Relaxed structures: Ca(111) on TaN-ended Ta2N(11−21) (ε-Fe2N structure)

The metal film is strained to fit the substrate, and the learned potential PET-MAD placed it. DFT then relaxed the substrate's upper half and the film's two nearest planes, with the rest of the film rigid.

The interface (32 Ca, 24 N and 48 Ta atoms), relaxed in r2SCAN+rVV10:
104
Lattice="7.2167 0 0 -2.8489 14.1494 0 0 0 31.3767" pbc="T T F"
N 6.233 2.823 5.509
N 2.696 5.732 5.5
N 4.808 9.898 5.509
N 1.272 12.807 5.5
N 2.428 1.993 6.25
N -0.888 6.657 6.272
Ta 1.23 6.898 6.319
N 1.003 9.068 6.25
N -2.313 13.731 6.272
Ta -0.195 13.973 6.319
Ta 4.594 2.221 6.433
Ta -0.627 4.531 6.443
Ta 3.169 9.295 6.433
Ta -2.051 11.605 6.443
Ta 0.334 1.699 6.528
Ta -1.09 8.774 6.528
Ta 2.252 4.109 6.603
Ta 4.216 6.408 6.634
Ta 0.828 11.184 6.603
Ta 2.791 13.482 6.634
N 4.171 0.513 7.636
N 2.747 7.588 7.636
Ta 4.566 4.19 8.512
Ta 3.141 11.264 8.512
Ta 2.63 1.798 8.577
Ta -0.744 6.535 8.568
Ta 1.205 8.873 8.577
Ta -2.169 13.609 8.568
N 2.437 3.913 8.749
N 1.012 10.988 8.749
Ta 5.608 1.317 8.951
Ta 0.323 3.675 8.95
Ta 2.253 6.033 8.95
Ta 4.183 8.392 8.951
Ta -1.102 10.75 8.95
Ta 0.828 13.107 8.95
N 2.18 0.199 9.931
N 6.068 4.924 9.918
N 0.756 7.277 9.928
N 4.642 11.998 9.919
Ta 0.677 1.408 10.91
Ta 2.643 3.749 10.887
Ta 4.538 6.1 10.897
Ta -0.747 8.488 10.908
Ta 1.209 10.832 10.891
Ta 3.114 13.172 10.895
N 5.774 1.176 11.124
N 4.353 8.254 11.13
Ta 3.667 0.942 11.301
Ta 5.61 3.314 11.252
Ta 0.338 5.653 11.278
Ta 2.246 8.023 11.295
Ta 4.18 10.389 11.257
Ta -1.093 12.726 11.283
N 2.148 2.183 12.27
N 0.71 9.264 12.261
Ta 5.969 1.014 13.198
Ta 0.652 3.441 13.214
Ta 2.608 5.754 13.191
Ta 4.562 8.095 13.207
Ta -0.794 10.514 13.234
Ta 1.146 12.833 13.218
Ta 0.117 7.621 13.449
Ta 1.532 0.548 13.463
Ta 3.671 3.063 13.453
N 5.767 3.141 13.52
Ta 5.529 5.304 13.495
N 0.462 5.543 13.514
Ta 2.22 10.139 13.452
N 4.318 10.216 13.534
Ta 4.076 12.38 13.499
N -0.996 12.619 13.53
Ca 5.986 2.719 15.958
Ca 0.67 5.682 15.983
Ca 4.334 9.833 15.999
Ca -0.879 12.779 16.029
Ca 4.22 6.151 16.178
Ca 0.703 9.398 16.246
Ca 2.656 13.245 16.174
Ca 2.359 2.319 16.278
Ca 6.896 0.642 19.36
Ca 4.952 4.098 19.387
Ca -0.503 7.609 19.376
Ca 3.107 7.707 19.41
Ca -1.769 11.196 19.409
Ca 1.838 11.236 19.408
Ca 3.277 0.549 19.458
Ca 1.355 4.165 19.455
Ca 1.055 2.07 22.615
Ca 4.663 2.07 22.615
Ca -0.559 5.607 22.615
Ca 3.049 5.607 22.615
Ca 1.435 9.145 22.615
Ca 5.043 9.145 22.615
Ca -0.18 12.682 22.615
Ca 3.429 12.682 22.615
Ca 2.922 3.249 25.818
Ca 6.531 3.249 25.818
Ca 1.308 6.787 25.818
Ca 4.916 6.787 25.818
Ca -0.306 10.324 25.818
Ca 3.302 10.324 25.818
Ca -1.921 13.861 25.818
Ca 1.688 13.861 25.818

The strained film alone (32 Ca atoms), relaxed in r2SCAN+rVV10:
32
Lattice="7.2167 0 0 -2.8489 14.1494 0 0 0 31.3767" pbc="T T F"
Ca 3.32 2.648 16.261
Ca -0.291 2.671 16.332
Ca 1.706 6.212 16.3
Ca 5.305 6.202 16.271
Ca 0.141 9.734 16.265
Ca 3.75 9.728 16.262
Ca -1.442 13.282 16.281
Ca 2.162 13.269 16.256
Ca 3.006 0.619 19.394
Ca 6.617 0.598 19.393
Ca 1.368 4.148 19.394
Ca 4.979 4.16 19.422
Ca -0.222 7.684 19.392
Ca 3.387 7.689 19.414
Ca -1.842 11.22 19.391
Ca 1.766 11.229 19.406
Ca 1.055 2.07 22.615
Ca 4.663 2.07 22.615
Ca -0.559 5.607 22.615
Ca 3.049 5.607 22.615
Ca 1.435 9.145 22.615
Ca 5.043 9.145 22.615
Ca -0.18 12.682 22.615
Ca 3.429 12.682 22.615
Ca 2.922 3.249 25.818
Ca 6.531 3.249 25.818
Ca 1.308 6.787 25.818
Ca 4.916 6.787 25.818
Ca -0.306 10.324 25.818
Ca 3.302 10.324 25.818
Ca -1.921 13.861 25.818
Ca 1.688 13.861 25.818

The substrate's slab alone (24 N and 48 Ta atoms), relaxed in r2SCAN+rVV10:
72
Lattice="7.2167 0 0 -2.8489 14.1494 0 0 0 31.3767" pbc="T T F"
N 6.233 2.823 5.509
N 2.696 5.732 5.5
N 4.808 9.898 5.509
N 1.272 12.807 5.5
N 2.428 1.993 6.25
N -0.888 6.657 6.272
Ta 1.23 6.898 6.319
N 1.003 9.068 6.25
N -2.313 13.731 6.272
Ta -0.195 13.973 6.319
Ta 4.594 2.221 6.433
Ta -0.627 4.531 6.443
Ta 3.169 9.295 6.433
Ta -2.051 11.605 6.443
Ta 0.334 1.699 6.528
Ta -1.09 8.774 6.528
Ta 2.252 4.109 6.603
Ta 4.216 6.408 6.634
Ta 0.828 11.184 6.603
Ta 2.791 13.482 6.634
N 4.171 0.513 7.636
N 2.747 7.588 7.636
Ta 4.566 4.19 8.512
Ta 3.141 11.264 8.512
Ta 2.63 1.798 8.577
Ta -0.744 6.535 8.568
Ta 1.205 8.873 8.577
Ta -2.169 13.609 8.568
N 2.437 3.913 8.749
N 1.012 10.988 8.749
Ta 5.608 1.317 8.951
Ta 0.323 3.675 8.95
Ta 2.253 6.033 8.95
Ta 4.183 8.392 8.951
Ta -1.102 10.75 8.95
Ta 0.828 13.107 8.95
N 2.186 0.202 9.929
N 6.064 4.921 9.909
N 0.762 7.277 9.929
N 4.639 11.996 9.909
Ta 0.672 1.397 10.906
Ta 2.636 3.751 10.883
Ta 4.545 6.093 10.89
Ta -0.752 8.472 10.906
Ta 1.211 10.826 10.883
Ta 3.121 13.168 10.89
N 5.786 1.165 11.14
N 4.362 8.239 11.14
Ta 5.628 3.311 11.245
Ta 4.204 10.386 11.245
Ta 3.678 0.937 11.301
Ta 0.317 5.659 11.281
Ta 2.253 8.011 11.301
Ta -1.107 12.733 11.281
N 2.136 2.181 12.268
N 0.711 9.256 12.268
Ta 6.002 1.037 13.228
Ta 0.628 3.438 13.153
Ta 2.575 5.771 13.171
Ta 4.577 8.111 13.228
Ta -0.796 10.513 13.153
Ta 1.151 12.845 13.171
Ta 1.605 0.533 13.448
Ta 3.693 3.016 13.411
Ta 5.526 5.312 13.439
Ta 0.181 7.608 13.448
Ta 2.268 10.09 13.411
Ta 4.101 12.387 13.439
N 5.766 3.152 13.602
N 0.449 5.518 13.586
N 4.342 10.226 13.602
N -0.975 12.593 13.586

The strained film alone (32 Ca atoms), relaxed in r2SCAN+rVV10:
32
Lattice="7.2167 0 0 -2.8489 14.1494 0 0 0 31.3767" pbc="T T F"
Ca 0.453 0.753 15.879
Ca 4.061 0.753 15.879
Ca 2.447 4.291 15.879
Ca 6.055 4.291 15.879
Ca 0.833 7.828 15.879
Ca 4.441 7.828 15.879
Ca -0.781 11.366 15.879
Ca 2.827 11.366 15.879
Ca 2.072 2.289 19.015
Ca 5.681 2.289 19.015
Ca 0.458 5.826 19.015
Ca 4.066 5.826 19.015
Ca -1.156 9.363 19.015
Ca 2.452 9.363 19.015
Ca 0.838 12.901 19.015
Ca 4.446 12.901 19.015
Ca 1.834 0.28 22.225
Ca 5.442 0.28 22.225
Ca 0.22 3.817 22.225
Ca 3.828 3.817 22.225
Ca -1.394 7.355 22.225
Ca 2.214 7.355 22.225
Ca 0.6 10.892 22.225
Ca 4.208 10.892 22.225
Ca 0.093 1.459 25.428
Ca 3.702 1.459 25.428
Ca 2.087 4.997 25.428
Ca 5.696 4.997 25.428
Ca 0.473 8.534 25.428
Ca 4.081 8.534 25.428
Ca -1.141 12.071 25.428
Ca 2.467 12.071 25.428
